Relaxed structures: I41/amd Sn(100) on P6/mmm Li3N(11-20)

4 cells of Sn(100) on 3 of Li3N(11-20), with [001] along [1-100]; the film is strained by −1.0% and −1.8% in the plane and +1.0% along its normal. The learned potential PET-MAD placed the film on the substrate, for up to three pairs of terminations. DFT then relaxed up to 6 Å on each side of the interface, with the rest of the substrate held and the rest of the film rigid, and the same atoms of each slab alone.

The interface (Li117N39Sn32), relaxed in r2SCAN+rVV10:
188
Lattice="0 6.2538 0 -11.5595 0 0 0 0 46.08" pbc="T T F"
Li -9.633 1.849 6.618
Li -5.78 1.849 6.618
Li -1.927 1.849 6.618
Li -9.642 4.396 6.616
Li -5.788 4.396 6.616
Li -1.935 4.396 6.616
Li -7.714 6.25 6.566
Li -3.861 6.25 6.566
Li -0.008 6.25 6.566
N -9.645 6.251 6.851
N -5.791 6.251 6.851
N -1.938 6.251 6.851
N -9.639 3.124 8.317
Li -7.713 3.122 8.347
N -5.785 3.124 8.317
Li -3.86 3.122 8.347
N -1.932 3.124 8.317
Li -0.006 3.122 8.347
Li -9.651 1.026 8.498
Li -5.798 1.026 8.498
Li -1.945 1.026 8.498
Li -9.633 5.22 8.498
Li -5.78 5.22 8.498
Li -1.927 5.22 8.498
Li -9.629 2.086 10.242
Li -5.775 2.086 10.242
Li -1.922 2.086 10.242
Li -9.642 4.163 10.243
Li -5.788 4.163 10.243
Li -1.935 4.163 10.243
N -9.639 0 10.282
N -5.786 0 10.282
N -1.933 0 10.282
Li -7.711 6.25 10.253
Li -3.858 6.25 10.253
Li -0.005 6.25 10.253
Li -9.633 1.042 12.022
Li -5.78 1.042 12.022
Li -1.927 1.042 12.022
N -9.633 3.127 12.022
Li -7.706 3.127 12.022
N -5.78 3.127 12.022
Li -3.853 3.127 12.022
N -1.927 3.127 12.022
Li 0 3.127 12.022
Li -9.633 5.212 12.022
Li -5.78 5.212 12.022
Li -1.927 5.212 12.022
N -9.633 0 13.828
Li -7.706 0 13.828
N -5.78 0 13.828
Li -3.853 0 13.828
N -1.927 0 13.828
Li 0 0 13.828
Li -9.633 2.085 13.828
Li -5.78 2.085 13.828
Li -1.927 2.085 13.828
Li -9.633 4.169 13.828
Li -5.78 4.169 13.828
Li -1.927 4.169 13.828
Li -9.633 1.042 15.633
Li -5.78 1.042 15.633
Li -1.927 1.042 15.633
N -9.633 3.127 15.633
Li -7.706 3.127 15.633
N -5.78 3.127 15.633
Li -3.853 3.127 15.633
N -1.927 3.127 15.633
Li 0 3.127 15.633
Li -9.633 5.212 15.633
Li -5.78 5.212 15.633
Li -1.927 5.212 15.633
N -9.633 0 17.438
Li -7.706 0 17.438
N -5.78 0 17.438
Li -3.853 0 17.438
N -1.927 0 17.438
Li 0 0 17.438
Li -9.633 2.085 17.438
Li -5.78 2.085 17.438
Li -1.927 2.085 17.438
Li -9.633 4.169 17.438
Li -5.78 4.169 17.438
Li -1.927 4.169 17.438
Li -9.633 1.042 19.244
Li -5.78 1.042 19.244
Li -1.927 1.042 19.244
N -9.633 3.127 19.244
Li -7.706 3.127 19.244
N -5.78 3.127 19.244
Li -3.853 3.127 19.244
N -1.927 3.127 19.244
Li 0 3.127 19.244
Li -9.633 5.212 19.244
Li -5.78 5.212 19.244
Li -1.927 5.212 19.244
N -9.633 0 21.049
Li -7.706 0 21.049
N -5.78 0 21.049
Li -3.853 0 21.049
N -1.927 0 21.049
Li 0 0 21.049
Li -9.633 2.085 21.049
Li -5.78 2.085 21.049
Li -1.927 2.085 21.049
Li -9.633 4.169 21.049
Li -5.78 4.169 21.049
Li -1.927 4.169 21.049
Li -9.633 1.042 22.854
Li -5.78 1.042 22.854
Li -1.927 1.042 22.854
N -9.633 3.127 22.854
Li -7.706 3.127 22.854
N -5.78 3.127 22.854
Li -3.853 3.127 22.854
N -1.927 3.127 22.854
Li 0 3.127 22.854
Li -9.633 5.212 22.854
Li -5.78 5.212 22.854
Li -1.927 5.212 22.854
N -9.632 0.017 24.636
N -5.782 0.013 24.636
Li -9.647 2.111 24.642
Li -5.797 2.108 24.643
Li -1.887 4.135 24.629
N -1.925 6.22 24.644
Li -11.554 6.252 24.645
Li -7.707 0.013 24.653
Li -1.973 2.067 24.675
Li -9.612 4.18 24.663
Li -5.777 4.177 24.661
Li -3.858 6.234 24.653
Li -1.889 0.996 26.415
Li -9.595 1.087 26.417
Li -5.757 1.08 26.417
Li -1.954 5.109 26.416
Li -9.649 5.216 26.437
Li -5.823 5.211 26.439
Li -7.709 3.124 26.539
N -1.933 3.053 26.547
N -9.619 3.166 26.478
N -5.8 3.164 26.476
Li -11.542 3.097 26.597
Li -3.878 3.135 26.595
N -9.684 0.085 28.109
N -5.725 0.068 28.11
Li -3.837 5.996 28.06
N -1.932 6.138 28.083
Li -0.029 6.219 28.051
Li -2.118 1.86 28.335
Li -5.766 2.05 28.275
Li -9.633 2.062 28.282
Li -1.79 4.155 28.333
Li -9.451 4.394 28.386
Li -6.005 4.379 28.401
Li -7.704 0.252 28.478
Sn -10.228 0.158 30.308
Sn -5.166 0.175 30.302
Sn -1.921 6.12 30.291
Sn -7.692 2.323 30.525
Sn -10.703 3.336 30.614
Sn -4.657 3.345 30.58
Sn -1.903 2.824 31.145
Sn -7.691 5.185 31.079
Sn -7.686 1.641 33.513
Sn -10.557 3.881 33.508
Sn -4.814 3.866 33.489
Sn -10.54 0.715 33.629
Sn -4.832 0.708 33.628
Sn -1.907 1.309 33.734
Sn -1.908 4.521 33.727
Sn -7.683 4.681 33.842
Sn -10.576 0.103 36.606
Sn -4.796 0.103 36.606
Sn -7.69 2.445 36.607
Sn -1.91 2.445 36.607
Sn -10.576 3.23 36.606
Sn -4.796 3.23 36.606
Sn -7.69 5.572 36.607
Sn -1.91 5.572 36.607
Sn -10.588 0.843 39.518
Sn -4.808 0.843 39.518
Sn -7.698 1.719 39.525
Sn -1.918 1.719 39.525
Sn -10.588 3.97 39.518
Sn -4.808 3.97 39.518
Sn -7.698 4.846 39.525
Sn -1.918 4.846 39.525

The strained slab of I41/amd Sn(100) alone (Sn32), relaxed in r2SCAN+rVV10:
32
Lattice="0 6.2538 0 -11.5595 0 0 0 0 22.4" pbc="T T F"
Sn -10.58 0.156 6.711
Sn -4.813 0.165 6.713
Sn -7.696 2.246 6.72
Sn -1.917 2.267 6.732
Sn -10.586 3.283 6.711
Sn -4.806 3.291 6.708
Sn -7.695 5.371 6.73
Sn -1.918 5.396 6.722
Sn -10.592 0.1 9.648
Sn -4.813 0.1 9.65
Sn -10.592 3.226 9.648
Sn -4.813 3.227 9.646
Sn -7.702 2.307 9.656
Sn -1.923 2.308 9.664
Sn -7.702 5.434 9.663
Sn -1.923 5.435 9.656
Sn -10.587 0.031 12.684
Sn -4.807 0.031 12.684
Sn -7.701 2.373 12.685
Sn -1.921 2.373 12.685
Sn -10.587 3.158 12.684
Sn -4.807 3.158 12.684
Sn -7.701 5.5 12.685
Sn -1.921 5.5 12.685
Sn -10.598 0.771 15.596
Sn -4.818 0.771 15.596
Sn -7.708 1.647 15.603
Sn -1.929 1.647 15.603
Sn -10.598 3.898 15.596
Sn -4.818 3.898 15.596
Sn -7.708 4.774 15.603
Sn -1.929 4.774 15.603
